Relaxed structures from a DFT study of the 180° domain wall on (11-20) in wurtzite Ga0.750Sc0.250N

They can include metastable forms and reference structures, such as a clean host or a free molecule. Learned potentials proposed many of the starting structures, and made any amorphous part.

The alloy with the wall at one place (90 Ga, 120 N and 30 Sc atoms), relaxed in r2SCAN+rVV10:
240
Lattice="10.4161 0 0.0105 0 11.3052 -0.0107 0.0256 2.8021 24.5847" pbc="T T T"
Ga 7.481 4.91 0.841
N 0.264 4.952 0.842
Ga 10.141 8.737 0.834
N 0.167 10.654 0.845
Sc 7.716 10.669 0.827
N 8.047 3.049 0.859
N 2.783 3.139 0.887
Ga 10.066 3.128 0.871
Ga 2.239 4.977 0.897
N 5.504 5.132 0.895
N 8.177 8.72 0.863
N 2.847 8.805 0.871
Ga 4.85 8.758 0.916
N 5.606 10.51 0.874
Ga 2.201 10.628 0.86
Sc 4.888 3.189 0.953
N 2.801 0.309 2.408
N 8.171 5.851 2.37
Ga 10.093 5.899 2.428
N 0.314 7.749 2.376
Ga 2.266 7.818 2.438
Ga 10.071 0.341 2.522
Ga 7.495 2.139 2.534
N 0.26 2.194 2.46
Ga 2.209 2.164 2.458
N 2.843 5.935 2.491
Ga 4.808 5.958 2.476
N 5.363 7.817 2.525
Sc 7.452 7.786 2.479
Sc 4.902 11.523 2.495
N 8.122 0.313 2.62
N 5.561 2.144 2.6
N 5.494 4.916 3.973
N 2.825 8.838 4.04
N 8.16 2.987 4.145
N 2.865 3.095 4.07
Ga 4.847 3.091 4.119
Ga 10.091 3.077 4.125
Ga 2.207 4.945 4.086
Sc 7.57 4.941 4.103
N 0.22 4.986 4.113
Ga 4.82 8.781 4.122
Sc 10.154 8.781 4.122
Ga 2.253 10.727 4.06
N 0.311 10.784 4.118
N 8.094 8.796 4.176
N 5.531 10.585 4.24
Ga 7.482 10.649 4.192
N 2.934 11.666 5.625
Ga 7.467 2.149 5.747
N 0.315 2.184 5.734
Ga 2.273 2.192 5.711
N 5.5 2.191 5.732
N 2.841 5.761 5.716
Sc 4.918 5.824 5.709
N 5.467 7.816 5.68
Ga 7.456 7.851 5.737
Ga 4.882 11.646 5.723
Ga 10.06 11.641 5.75
Ga 10.06 5.91 5.81
N 0.252 7.754 5.84
Sc 2.32 7.76 5.777
N 8.109 11.627 5.756
N 8.085 5.984 5.865
N 8.033 8.87 7.287
N 0.21 10.634 7.34
Ga 7.471 10.74 7.345
Ga 4.87 3.038 7.377
N 2.898 3.062 7.386
N 8.125 3.056 7.36
Ga 10.083 3.065 7.365
N 5.581 4.83 7.383
N 0.264 4.938 7.396
Ga 2.232 4.926 7.361
Ga 7.514 4.908 7.413
Sc 4.996 8.829 7.422
Ga 10.022 8.78 7.367
Sc 2.294 10.699 7.372
N 5.503 10.839 7.363
N 2.919 8.754 7.476
N 0.322 2.088 8.912
N 2.847 5.964 8.905
Ga 2.273 2.123 9.009
N 5.492 2.174 9.013
Ga 7.455 2.164 8.983
Sc 4.94 5.89 9.017
Ga 10.066 5.891 9.024
N 0.193 7.819 9
Ga 2.206 7.809 9.008
Sc 7.639 7.816 9.015
Ga 4.879 11.628 9.014
N 8.109 11.624 8.955
Ga 10.062 11.565 8.974
N 8.095 5.777 9.056
N 5.585 7.82 9.113
N 2.933 11.612 9.117
N 5.539 10.559 10.49
Ga 7.484 10.674 10.531
Ga 4.841 3.068 10.632
N 8.043 3.074 10.606
N 0.268 5.042 10.645
N 2.859 8.746 10.638
Ga 4.838 8.751 10.629
N 0.31 10.658 10.604
N 2.867 2.984 10.668
Sc 10.115 3.053 10.674
Ga 7.444 4.901 10.69
Sc 2.319 4.995 10.664
Ga 10.116 8.798 10.667
N 8.196 8.895 10.669
Ga 2.268 10.636 10.67
N 5.455 4.923 10.776
N 8.047 11.66 12.092
N 5.485 2.158 12.169
Ga 7.46 2.165 12.197
N 0.277 7.798 12.232
Sc 7.507 7.757 12.243
Sc 4.977 11.514 12.227
Ga 10.064 11.558 12.222
Ga 2.311 2.046 12.294
N 8.121 5.792 12.268
Ga 10.105 5.948 12.26
Ga 4.848 5.998 12.286
Ga 2.291 7.815 12.262
N 5.396 7.838 12.254
N 2.88 11.51 12.294
N 0.33 2.052 12.38
N 2.862 6.001 12.36
N 7.604 3.058 13.937
Ga 0.358 8.74 13.947
N 10.124 10.543 13.884
Sc 8.026 10.642 13.902
Ga 0.421 3.133 14.012
N 2.449 3.11 13.983
Sc 5.493 3.131 13.968
Ga 8.222 4.858 13.975
Ga 2.968 5.002 14.03
N 10.222 4.959 13.971
N 4.937 5.094 13.97
Ga 5.527 8.693 14.016
N 7.487 8.699 14.025
N 2.374 8.752 13.977
Ga 3.012 10.571 13.999
N 5.038 10.543 14.075
N 10.195 7.725 15.5
Sc 0.349 11.611 15.534
N 2.439 11.571 15.544
Ga 3.005 2.127 15.605
Ga 8.196 2.219 15.585
N 10.149 2.289 15.617
N 7.534 5.693 15.596
Ga 0.404 5.887 15.57
N 2.354 5.924 15.624
Ga 5.588 5.866 15.572
N 4.987 7.747 15.621
Sc 8.13 7.669 15.62
Ga 3.001 7.79 15.563
Ga 5.596 11.564 15.627
N 7.551 11.708 15.592
N 4.939 2.058 15.67
N 4.916 4.847 17.077
N 2.409 8.811 17.119
Ga 5.604 3.032 17.2
Ga 0.385 3.117 17.24
N 2.337 3.063 17.192
N 7.57 3.072 17.247
Ga 2.976 4.898 17.187
Ga 8.234 4.909 17.24
N 10.191 4.982 17.234
Sc 0.341 8.745 17.21
Ga 5.594 8.712 17.233
N 5.051 10.608 17.24
Ga 3.046 10.654 17.164
Sc 8.069 10.659 17.288
N 10.13 10.7 17.289
N 7.578 8.642 17.36
N 2.343 11.641 18.7
Ga 2.992 2.167 18.809
N 4.956 2.154 18.812
N 2.359 5.725 18.847
Sc 5.595 5.824 18.768
Sc 2.894 7.736 18.84
N 4.951 7.766 18.781
Ga 0.394 11.629 18.826
Ga 8.203 2.173 18.869
N 10.168 2.18 18.872
Ga 0.4 5.824 18.886
N 7.691 5.873 18.869
Ga 8.28 7.736 18.935
Ga 5.584 11.614 18.857
N 10.268 7.709 18.97
N 7.543 11.659 18.996
Ga 5.598 3.067 20.421
N 7.574 3.116 20.449
N 4.903 10.659 20.373
N 2.345 3.026 20.474
Ga 0.402 3.066 20.485
Ga 2.976 4.88 20.495
N 4.913 4.873 20.453
Ga 8.263 4.942 20.483
N 10.224 4.926 20.532
Sc 5.617 8.757 20.451
N 7.734 8.752 20.52
N 10.298 10.641 20.497
Sc 2.849 10.656 20.468
Ga 8.293 10.653 20.489
Ga 0.393 8.701 20.557
N 2.34 8.66 20.603
N 7.645 11.623 22.039
N 4.893 13.481 21.972
Ga 8.229 13.473 22.041
Ga 0.43 5.889 22.129
N 2.398 5.877 22.134
Sc 5.57 5.908 22.126
N 7.665 5.901 22.069
Ga 8.274 7.736 22.116
Sc 5.562 11.57 22.081
N 10.199 13.444 22.118
Ga 2.969 13.472 22.115
Ga 2.991 7.772 22.198
N 10.227 7.753 22.172
N 4.921 7.869 22.188
Ga 0.426 11.589 22.153
N 2.38 11.628 22.253
N 7.609 3.142 23.586
Ga 0.377 3.111 23.699
N 2.383 3.098 23.744
Sc 5.516 3.058 23.706
Ga 8.228 4.944 23.663
N 10.216 4.952 23.736
N 7.58 8.56 23.699
Ga 0.425 8.721 23.731
Sc 8.213 10.514 23.685
N 10.305 10.571 23.714
Ga 2.949 4.955 23.771
N 4.922 4.972 23.784
N 2.396 8.73 23.783
Ga 5.592 8.756 23.762
Ga 2.978 10.58 23.776
N 4.993 10.575 23.821

The alloy with the wall at one place (90 Ga, 120 N and 30 Sc atoms), relaxed in r2SCAN+rVV10:
240
Lattice="10.4161 0 0.0056 0 11.3052 -0.0056 0.0142 2.8132 24.5885" pbc="T T T"
N 2.843 3.146 0.842
N 0.233 4.96 0.821
Ga 10.114 8.707 0.817
N 0.268 10.538 0.76
Sc 7.585 10.671 0.849
N 7.979 3.084 0.855
Ga 10.014 3.143 0.899
Sc 4.956 3.17 0.857
Ga 7.469 4.943 0.864
Ga 2.22 4.979 0.905
N 5.493 5.144 0.864
N 8.133 8.728 0.929
N 2.891 8.779 0.862
Ga 4.873 8.775 0.907
Ga 2.27 10.591 0.85
N 5.472 10.591 0.953
N 2.792 0.325 2.428
Ga 2.252 2.234 2.448
Ga 4.808 5.946 2.449
N 0.301 7.718 2.359
Ga 2.251 7.791 2.41
N 8.171 0.403 2.513
Sc 10.217 0.362 2.47
N 5.496 2.06 2.549
Ga 7.45 2.178 2.521
N 0.312 2.36 2.503
N 8.155 5.77 2.47
N 2.85 5.918 2.506
Ga 10.083 5.867 2.455
Sc 7.461 7.724 2.541
N 5.372 7.805 2.496
Ga 4.799 11.561 2.475
N 5.536 4.876 3.914
N 2.781 8.805 4.029
N 2.886 3.108 4.082
Ga 4.851 3.064 4.068
N 8.11 3.094 4.129
Ga 7.482 4.92 4.074
N 0.263 5.019 4.14
Ga 2.223 4.951 4.112
Sc 10.182 8.726 4.148
Ga 4.775 8.792 4.061
N 5.366 10.64 4.087
Ga 2.263 10.705 4.093
Sc 7.47 10.677 4.15
Ga 10.066 3.153 4.151
N 8.127 8.724 4.218
N 0.306 10.722 4.228
Sc 4.945 5.827 5.642
N 5.475 7.82 5.606
Ga 2.255 2.203 5.71
N 5.489 2.196 5.691
Ga 7.457 2.209 5.745
N 2.87 5.764 5.75
N 8.038 5.907 5.726
N 2.899 11.67 5.654
Ga 4.845 11.652 5.665
N 0.297 2.207 5.756
Ga 10.028 5.9 5.788
Sc 2.302 7.743 5.791
Ga 7.461 7.796 5.758
N 8.121 11.693 5.821
Ga 10.059 11.652 5.804
N 0.23 7.737 5.898
N 5.52 10.755 7.24
Ga 4.852 3.091 7.311
N 8.126 3.14 7.313
Ga 7.481 10.71 7.349
N 2.874 3.076 7.379
Ga 10.067 3.112 7.374
Ga 2.213 4.933 7.384
N 5.55 4.898 7.357
N 0.247 4.968 7.398
Ga 7.485 4.962 7.365
Sc 4.998 8.784 7.362
N 8 8.769 7.405
Ga 9.994 8.75 7.431
N 0.164 10.634 7.402
Sc 2.243 10.669 7.376
N 2.924 8.726 7.483
N 5.559 2.226 8.871
Ga 7.491 2.225 8.901
N 8.069 11.672 8.932
N 0.259 2.168 8.991
Ga 2.216 2.182 9.024
N 2.782 5.908 9.008
Sc 4.876 5.932 9.017
N 8.091 5.934 8.966
Ga 10.06 5.932 9.018
N 0.255 7.804 9.022
Ga 2.211 7.787 9.038
Sc 4.91 11.613 9.008
Ga 10.028 11.613 9.004
Ga 7.482 7.784 9.05
N 5.552 7.87 9.124
N 2.828 11.65 9.098
N 8.093 3.175 10.475
N 2.8 3.126 10.62
Sc 4.912 3.097 10.604
Ga 10.093 3.145 10.582
N 0.24 4.992 10.622
Ga 2.223 4.964 10.613
Ga 7.526 4.998 10.589
N 8.163 8.599 10.632
Ga 10.121 8.74 10.635
N 2.805 8.763 10.615
Ga 4.817 8.804 10.638
N 0.19 10.636 10.605
Ga 2.228 10.613 10.61
Sc 7.569 10.563 10.62
N 5.548 4.997 10.668
N 5.477 10.576 10.688
N 4.912 2.009 12.347
Ga 2.909 2.101 12.304
Sc 8.134 2.219 12.321
N 10.237 2.176 12.316
Ga 0.345 5.945 12.35
N 2.35 5.942 12.33
N 7.693 5.864 12.347
Ga 8.235 7.7 12.335
Ga 2.902 7.81 12.345
N 4.856 7.923 12.335
Ga 0.34 11.604 12.322
N 2.332 11.56 12.318
N 7.514 11.625 12.349
Sc 5.58 6.015 12.412
N 10.221 7.791 12.364
Ga 5.542 11.524 12.364
N 10.151 10.572 13.849
Ga 0.394 3.142 13.925
N 2.37 3.107 13.898
Ga 2.939 4.99 13.937
N 7.472 8.62 13.853
Ga 0.412 8.747 13.934
Ga 5.53 8.743 13.911
Ga 2.991 10.647 13.913
Sc 5.49 3.06 14.021
N 4.86 4.995 14.043
Ga 8.222 4.954 13.993
N 10.186 4.999 13.958
N 2.361 8.776 13.955
N 4.986 10.627 14.002
Sc 8.086 10.587 13.953
N 7.554 3.149 14.058
Ga 2.953 2.179 15.549
N 4.94 7.731 15.472
Ga 2.971 7.75 15.527
Sc 0.276 11.618 15.545
N 2.333 11.644 15.454
Ga 8.169 2.226 15.643
N 10.118 2.306 15.565
N 7.515 5.809 15.604
Ga 0.393 5.928 15.575
N 2.336 5.91 15.554
Ga 5.556 5.881 15.601
Sc 8.164 7.761 15.598
N 10.24 7.807 15.571
Ga 5.586 11.589 15.636
N 4.906 2.098 15.739
N 7.592 11.642 15.696
N 2.282 3.187 17.068
Ga 5.586 3.14 17.24
Ga 0.348 3.178 17.164
Ga 2.968 5.003 17.175
N 4.931 4.983 17.213
Ga 8.177 4.972 17.227
N 10.139 5.031 17.197
N 2.361 8.574 17.19
Ga 0.393 8.666 17.235
Sc 5.513 8.698 17.209
Sc 2.851 10.6 17.178
N 4.906 10.645 17.166
N 7.558 3.134 17.255
N 7.606 8.797 17.321
Ga 8.237 10.648 17.272
N 10.246 10.561 17.309
Ga 8.222 2.195 18.825
N 10.219 2.161 18.808
Sc 2.878 2.259 18.838
N 4.939 2.33 18.849
Ga 0.372 5.885 18.828
Ga 5.564 5.856 18.845
N 7.535 5.915 18.825
Ga 2.942 7.707 18.835
Sc 5.53 11.663 18.841
N 7.619 11.664 18.787
N 2.333 5.842 18.862
N 4.873 7.648 18.854
Ga 8.219 7.765 18.879
N 10.189 7.761 18.873
Ga 0.405 11.574 18.886
N 2.368 11.572 18.936
N 7.563 3.11 20.433
N 10.101 4.912 20.366
Ga 8.163 4.96 20.418
N 2.371 8.758 20.397
Ga 0.343 3.093 20.462
Ga 5.595 3.129 20.464
Ga 2.988 4.964 20.517
N 4.969 4.988 20.499
N 7.622 8.63 20.508
Sc 5.541 8.659 20.516
Ga 0.407 8.767 20.45
Ga 2.971 10.626 20.514
N 4.934 10.628 20.543
Sc 8.202 10.633 20.46
N 10.274 10.647 20.5
N 2.278 3.156 20.593
N 4.879 13.398 21.945
Sc 0.26 5.847 22.132
N 2.32 5.817 22.136
Ga 5.634 5.916 22.108
N 7.634 5.885 22.09
Ga 8.242 7.754 22.122
N 10.229 7.881 22.118
Ga 0.407 11.58 22.119
N 2.362 11.566 22.148
Ga 5.557 11.601 22.094
N 7.496 11.7 22.07
Ga 2.948 13.437 22.087
N 10.156 13.448 22.089
Ga 8.174 13.509 22.062
N 4.963 7.735 22.246
Sc 2.899 7.791 22.184
N 7.493 3.126 23.603
N 4.947 5.014 23.64
Sc 5.387 3.05 23.689
Ga 0.391 3.051 23.695
N 2.44 3.072 23.748
Ga 8.136 4.907 23.722
Ga 2.967 4.953 23.727
N 7.587 8.609 23.713
Ga 0.361 8.809 23.741
Ga 5.592 8.781 23.732
Ga 2.989 10.637 23.749
Sc 8.091 10.598 23.717
N 10.189 10.624 23.68
N 5.024 10.651 23.734
N 10.123 4.846 23.87
N 2.341 8.844 23.864

The alloy with the wall at one place (90 Ga, 120 N and 30 Sc atoms), relaxed in r2SCAN+rVV10:
240
Lattice="10.4161 0 0 0 11.3052 0 0.0276 2.8009 24.5899" pbc="T T T"
N 2.842 3.146 0.841
N 0.232 4.961 0.821
Ga 10.113 8.708 0.812
N 0.266 10.539 0.761
Sc 7.585 10.672 0.848
N 7.98 3.084 0.855
Ga 10.014 3.144 0.894
Sc 4.955 3.171 0.854
Ga 7.47 4.944 0.864
Ga 2.219 4.98 0.905
N 5.494 5.145 0.862
N 8.132 8.728 0.929
N 2.89 8.779 0.863
Ga 4.873 8.775 0.907
Ga 2.268 10.591 0.852
N 5.471 10.591 0.95
N 2.789 0.325 2.43
Ga 2.251 2.234 2.446
Ga 4.808 5.946 2.446
Ga 10.083 5.868 2.448
N 0.299 7.72 2.361
Ga 2.25 7.791 2.411
N 8.172 0.404 2.513
Sc 10.217 0.362 2.466
N 5.496 2.059 2.541
Ga 7.45 2.178 2.522
N 0.311 2.361 2.505
N 8.155 5.771 2.47
N 2.849 5.918 2.505
Sc 7.461 7.725 2.542
N 5.372 7.805 2.495
Ga 4.796 11.561 2.476
N 5.537 4.874 3.907
N 2.78 8.804 4.03
N 2.886 3.108 4.08
Ga 4.853 3.062 4.06
N 8.111 3.095 4.133
Ga 10.066 3.154 4.148
Ga 7.482 4.921 4.074
N 0.263 5.021 4.139
Ga 2.224 4.952 4.112
Sc 10.179 8.727 4.147
Ga 4.775 8.791 4.06
N 5.362 10.639 4.08
Ga 2.262 10.704 4.099
Sc 7.466 10.679 4.147
N 8.124 8.726 4.22
N 0.305 10.722 4.232
Sc 4.946 5.826 5.633
N 5.473 7.818 5.605
Ga 2.249 2.199 5.702
N 5.493 2.19 5.676
Ga 7.459 2.208 5.748
N 2.87 5.767 5.749
N 8.038 5.906 5.726
Ga 4.839 11.649 5.658
N 2.893 11.665 5.664
N 0.293 2.211 5.76
Ga 10.026 5.904 5.777
Sc 2.296 7.746 5.791
Ga 7.459 7.795 5.758
N 8.126 11.694 5.817
Ga 10.064 11.656 5.801
N 0.226 7.742 5.904
N 5.525 10.737 7.213
Ga 4.84 3.095 7.281
N 8.134 3.144 7.327
N 5.559 4.887 7.338
Ga 7.477 10.701 7.333
N 2.876 3.083 7.363
Ga 10.077 3.11 7.39
Ga 2.211 4.931 7.384
N 0.255 4.965 7.388
Ga 7.488 4.964 7.371
Sc 4.98 8.778 7.362
N 8.005 8.769 7.409
Ga 9.994 8.759 7.44
N 0.16 10.645 7.416
Sc 2.248 10.676 7.411
N 2.909 8.73 7.489
N 5.5 2.23 8.827
Ga 7.467 2.235 8.884
N 8 11.684 8.916
Ga 2.289 2.148 8.985
N 0.284 2.158 8.984
N 2.745 5.912 8.997
Sc 4.862 5.923 8.985
N 8.104 5.923 8.957
Ga 10.113 5.957 8.976
Ga 7.487 7.741 9.012
N 0.226 7.821 9.027
Ga 2.228 7.777 9.024
Sc 5.005 11.602 8.995
Ga 10.029 11.644 8.987
N 5.516 7.837 9.086
N 2.907 11.645 9.095
N 7.58 3.174 10.588
Ga 0.388 3.136 10.702
N 2.389 3.12 10.695
Sc 5.469 3.106 10.663
Ga 2.885 4.991 10.732
Ga 8.208 4.971 10.686
N 10.204 4.98 10.694
N 7.581 8.593 10.742
Ga 0.327 8.802 10.73
N 2.317 8.777 10.721
Ga 3.01 10.592 10.737
Sc 8.051 10.586 10.67
N 10.163 10.652 10.675
N 4.851 5.01 10.787
Ga 5.591 8.73 10.79
N 5.022 10.548 10.803
N 4.882 2.02 12.325
Ga 2.939 2.118 12.295
Sc 8.206 2.204 12.293
N 10.294 2.154 12.311
Ga 0.368 5.936 12.305
N 7.663 5.853 12.33
N 2.328 5.958 12.331
Ga 8.233 7.716 12.313
Ga 2.932 7.843 12.313
N 10.184 7.797 12.32
N 4.854 7.914 12.345
N 2.373 11.545 12.304
Ga 0.414 11.559 12.263
N 7.458 11.621 12.317
Sc 5.569 5.984 12.39
Ga 5.527 11.526 12.374
N 10.157 10.574 13.82
Ga 0.413 3.142 13.939
N 2.386 3.112 13.908
N 10.194 5.003 13.935
N 7.475 8.621 13.864
Ga 0.403 8.741 13.929
Ga 5.529 8.738 13.94
Ga 2.994 10.643 13.939
Sc 8.081 10.592 13.94
Sc 5.491 3.056 14.011
N 7.568 3.127 14.027
Ga 8.225 4.946 13.98
Ga 2.942 4.998 13.951
N 2.36 8.769 13.954
N 4.988 10.627 14.028
N 4.868 5.002 14.051
N 4.937 7.73 15.489
Ga 2.966 7.751 15.529
Sc 0.273 11.615 15.531
N 2.33 11.65 15.46
Ga 2.96 2.183 15.553
Ga 8.172 2.225 15.632
N 10.121 2.306 15.561
N 7.519 5.798 15.595
Ga 0.391 5.924 15.565
N 2.335 5.912 15.561
Ga 5.56 5.882 15.604
Sc 8.165 7.756 15.599
N 10.24 7.804 15.56
Ga 5.592 11.588 15.647
N 4.915 2.1 15.735
N 7.601 11.637 15.691
N 2.285 3.188 17.073
Ga 5.589 3.141 17.238
N 7.561 3.131 17.246
Ga 0.35 3.177 17.165
Ga 2.97 5.003 17.179
N 4.933 4.983 17.216
Ga 8.18 4.97 17.222
N 10.141 5.031 17.188
N 2.361 8.576 17.193
Ga 0.394 8.666 17.232
Sc 5.515 8.703 17.219
Sc 2.848 10.602 17.184
N 4.905 10.65 17.177
N 7.608 8.796 17.322
Ga 8.241 10.646 17.27
N 10.249 10.561 17.298
Ga 8.224 2.194 18.82
N 10.22 2.161 18.802
Sc 2.88 2.259 18.841
N 4.941 2.332 18.848
Ga 0.373 5.885 18.825
Ga 5.566 5.856 18.846
N 7.537 5.913 18.822
Ga 2.942 7.708 18.837
Sc 5.532 11.666 18.847
N 7.622 11.662 18.785
N 2.334 5.843 18.864
N 4.873 7.648 18.858
Ga 8.22 7.764 18.878
N 10.19 7.761 18.865
Ga 0.405 11.574 18.883
N 2.366 11.573 18.941
N 7.564 3.109 20.43
N 10.102 4.912 20.358
Ga 8.164 4.959 20.416
Ga 0.407 8.766 20.449
N 2.371 8.758 20.398
Ga 0.343 3.093 20.462
Ga 5.596 3.13 20.463
Ga 2.989 4.965 20.518
N 4.97 4.988 20.5
N 7.623 8.63 20.508
Sc 5.541 8.659 20.519
Ga 2.971 10.626 20.516
N 4.933 10.627 20.546
Sc 8.203 10.632 20.459
N 10.275 10.647 20.493
N 2.278 3.157 20.595
N 4.879 13.397 21.943
Sc 0.259 5.847 22.131
N 2.319 5.817 22.136
Ga 5.635 5.916 22.107
N 7.635 5.884 22.089
Ga 8.243 7.753 22.121
N 10.229 7.881 22.112
Ga 0.407 11.58 22.119
N 2.361 11.566 22.15
Ga 5.558 11.601 22.095
N 7.497 11.7 22.069
Ga 2.948 13.437 22.087
N 10.156 13.449 22.084
Ga 8.174 13.509 22.06
N 4.962 7.734 22.247
Sc 2.898 7.791 22.184
N 7.494 3.126 23.601
N 4.946 5.014 23.638
Sc 5.388 3.05 23.687
Ga 0.391 3.051 23.695
N 2.439 3.071 23.749
Ga 8.137 4.908 23.722
Ga 2.966 4.952 23.727
N 7.588 8.61 23.712
Ga 0.36 8.809 23.741
Ga 5.593 8.782 23.731
Ga 2.988 10.637 23.75
Sc 8.091 10.599 23.716
N 10.189 10.624 23.674
N 5.024 10.651 23.735
N 10.123 4.846 23.864
N 2.341 8.844 23.864

The alloy with the wall at one place (90 Ga, 120 N and 30 Sc atoms), relaxed in r2SCAN+rVV10:
240
Lattice="10.4161 0 0 0 11.3052 0 0.0276 2.8009 24.5899" pbc="T T T"
N 2.851 3.146 0.849
N 0.241 4.959 0.827
Ga 10.122 8.707 0.818
N 0.276 10.537 0.766
N 7.987 3.084 0.86
Ga 10.022 3.143 0.898
Sc 4.963 3.171 0.863
Ga 7.477 4.943 0.868
Ga 2.228 4.98 0.911
N 5.501 5.144 0.869
N 8.141 8.728 0.935
N 2.898 8.779 0.869
Ga 4.881 8.774 0.912
Ga 2.278 10.591 0.857
Sc 7.592 10.671 0.853
N 5.479 10.591 0.958
N 2.8 0.325 2.435
N 0.31 7.718 2.364
Ga 2.26 7.79 2.417
N 8.18 0.403 2.516
Sc 10.226 0.361 2.469
Ga 2.261 2.234 2.454
Ga 7.459 2.177 2.525
N 0.322 2.359 2.507
N 8.165 5.77 2.473
N 2.859 5.917 2.512
Ga 4.817 5.945 2.453
Ga 10.093 5.866 2.454
Sc 7.47 7.723 2.545
N 5.38 7.805 2.502
Ga 4.807 11.561 2.486
N 5.505 2.059 2.554
N 5.546 4.875 3.917
N 2.791 8.804 4.037
N 2.896 3.108 4.088
Ga 4.861 3.063 4.074
N 8.12 3.093 4.131
Ga 10.076 3.151 4.149
Ga 7.492 4.919 4.075
N 0.274 5.016 4.144
Ga 2.233 4.95 4.119
Sc 10.193 8.724 4.149
Ga 4.785 8.791 4.066
N 5.375 10.639 4.091
Ga 2.273 10.704 4.1
N 8.138 8.723 4.221
N 0.317 10.72 4.232
Sc 7.479 10.675 4.151
Sc 4.954 5.828 5.642
N 5.487 7.821 5.612
Ga 2.266 2.202 5.716
N 5.499 2.194 5.696
Ga 7.466 2.207 5.746
N 8.051 5.905 5.725
N 2.909 11.668 5.663
Ga 4.854 11.65 5.668
N 0.308 2.205 5.758
N 2.88 5.764 5.758
Ga 10.041 5.897 5.785
Sc 2.313 7.743 5.8
Ga 7.473 7.794 5.759
N 8.133 11.692 5.819
Ga 10.072 11.65 5.802
N 0.243 7.734 5.903
N 5.535 10.754 7.242
Ga 4.866 3.093 7.317
N 8.134 3.136 7.312
Ga 7.497 10.709 7.345
N 2.887 3.077 7.386
Ga 10.075 3.105 7.372
Ga 2.226 4.935 7.398
N 5.564 4.898 7.352
N 0.26 4.962 7.401
Ga 7.499 4.96 7.362
Ga 10.012 8.746 7.434
Sc 5.01 8.783 7.369
N 8.017 8.769 7.404
N 0.175 10.63 7.404
Sc 2.252 10.667 7.389
N 2.937 8.723 7.498
N 5.565 2.239 8.886
Ga 7.502 2.225 8.904
N 8.084 11.662 8.93
N 0.267 2.16 8.989
Ga 2.22 2.182 9.02
N 2.792 5.898 9.029
Sc 4.897 5.918 9.015
N 8.103 5.933 8.957
Ga 10.073 5.933 9.003
N 0.269 7.807 9.034
Ga 7.499 7.78 9.036
Sc 4.912 11.622 8.996
Ga 10.047 11.601 9.004
Ga 2.232 7.786 9.05
N 5.564 7.866 9.127
N 2.833 11.647 9.109
N 8.151 3.189 10.459
Sc 4.873 3.079 10.63
Ga 10.088 3.13 10.585
N 0.237 5.002 10.646
Ga 7.521 5.004 10.593
N 8.182 8.584 10.648
N 0.26 10.611 10.619
Sc 7.521 10.552 10.597
N 2.765 3.12 10.653
Ga 2.189 4.989 10.665
N 5.592 4.97 10.675
Ga 10.104 8.705 10.673
N 2.857 8.753 10.659
Ga 4.824 8.785 10.672
Ga 2.24 10.635 10.67
N 5.46 10.599 10.709
N 5.566 2.037 12.238
Ga 2.216 2.115 12.227
Sc 7.673 2.205 12.221
Ga 7.463 7.733 12.214
Ga 2.276 7.778 12.248
N 5.481 7.926 12.239
N 8.153 11.575 12.184
Ga 10.107 11.556 12.22
N 0.187 2.156 12.252
N 2.817 5.926 12.254
N 8.055 5.885 12.269
Sc 4.929 5.979 12.32
Ga 10.064 5.957 12.25
N 0.297 7.775 12.265
N 2.869 11.586 12.258
Ga 4.89 11.568 12.258
N 2.359 3.107 13.922
N 7.534 8.651 13.91
Sc 8.064 10.603 13.949
N 10.171 10.552 13.886
Sc 5.467 3.052 14.033
Ga 0.34 3.173 13.972
Ga 8.16 4.94 14.023
Ga 2.916 4.965 13.974
N 10.155 5.007 13.967
Ga 0.386 8.75 13.97
N 2.385 8.77 13.958
Ga 5.547 8.782 13.952
Ga 2.967 10.622 13.964
N 5.012 10.65 14.004
N 7.553 3.135 14.071
N 4.876 4.981 14.095
N 4.935 7.739 15.465
Ga 2.973 7.75 15.519
N 2.326 11.644 15.468
Ga 2.947 2.175 15.557
N 10.104 2.308 15.578
N 7.506 5.817 15.62
Ga 0.387 5.925 15.57
N 2.33 5.913 15.559
Ga 5.561 5.893 15.61
Sc 8.184 7.763 15.612
N 10.254 7.798 15.579
Sc 0.271 11.621 15.55
Ga 5.593 11.591 15.64
Ga 8.16 2.23 15.653
N 7.595 11.652 15.705
N 4.897 2.089 15.754
N 2.28 3.189 17.076
Ga 5.581 3.146 17.247
Ga 0.346 3.182 17.178
Ga 2.969 5.005 17.184
N 4.929 4.99 17.226
Ga 8.177 4.974 17.237
N 10.138 5.034 17.198
N 2.368 8.572 17.193
Ga 0.402 8.669 17.246
Sc 5.518 8.697 17.213
Sc 2.853 10.598 17.191
N 4.909 10.641 17.17
N 7.552 3.139 17.266
N 7.609 8.801 17.333
N 10.25 10.56 17.311
Ga 8.24 10.65 17.277
Ga 8.221 2.197 18.832
N 10.22 2.162 18.811
Sc 2.88 2.26 18.845
Ga 0.374 5.887 18.834
N 7.537 5.919 18.834
Ga 2.946 7.708 18.84
Sc 5.532 11.664 18.843
N 7.621 11.666 18.793
N 4.94 2.331 18.858
N 2.335 5.844 18.869
Ga 5.567 5.858 18.855
N 4.877 7.651 18.859
Ga 8.222 7.769 18.887
N 10.193 7.762 18.875
Ga 0.407 11.575 18.893
N 2.37 11.573 18.945
N 7.566 3.112 20.441
N 10.105 4.913 20.366
Ga 8.167 4.962 20.426
N 2.375 8.76 20.402
Ga 0.346 3.094 20.47
Ga 5.598 3.131 20.471
Ga 2.992 4.966 20.524
N 4.972 4.99 20.508
N 7.627 8.633 20.517
Sc 5.545 8.661 20.521
Ga 0.412 8.768 20.457
Ga 2.976 10.627 20.522
N 4.939 10.63 20.548
Sc 8.205 10.635 20.465
N 10.278 10.648 20.502
N 2.281 3.157 20.601
N 4.883 13.399 21.952
Sc 0.265 5.848 22.138
N 2.325 5.819 22.143
Ga 5.639 5.918 22.115
N 7.639 5.887 22.097
Ga 8.248 7.755 22.128
N 10.234 7.882 22.119
Ga 0.412 11.58 22.126
Ga 5.563 11.602 22.1
N 7.502 11.701 22.076
Ga 2.954 13.438 22.093
N 10.161 13.449 22.091
Ga 8.179 13.51 22.068
Sc 2.904 7.793 22.189
N 2.367 11.567 22.156
N 4.968 7.737 22.251
N 7.498 3.127 23.609
N 4.953 5.015 23.647
Ga 0.398 3.052 23.701
Sc 5.393 3.051 23.695
Ga 8.142 4.908 23.728
Ga 2.973 4.954 23.733
N 7.594 8.611 23.719
Ga 0.368 8.809 23.747
Ga 5.599 8.782 23.737
Sc 8.098 10.599 23.722
N 10.196 10.624 23.681
N 5.03 10.652 23.74
N 2.447 3.073 23.755
Ga 2.995 10.638 23.756
N 10.129 4.845 23.869
N 2.348 8.844 23.87
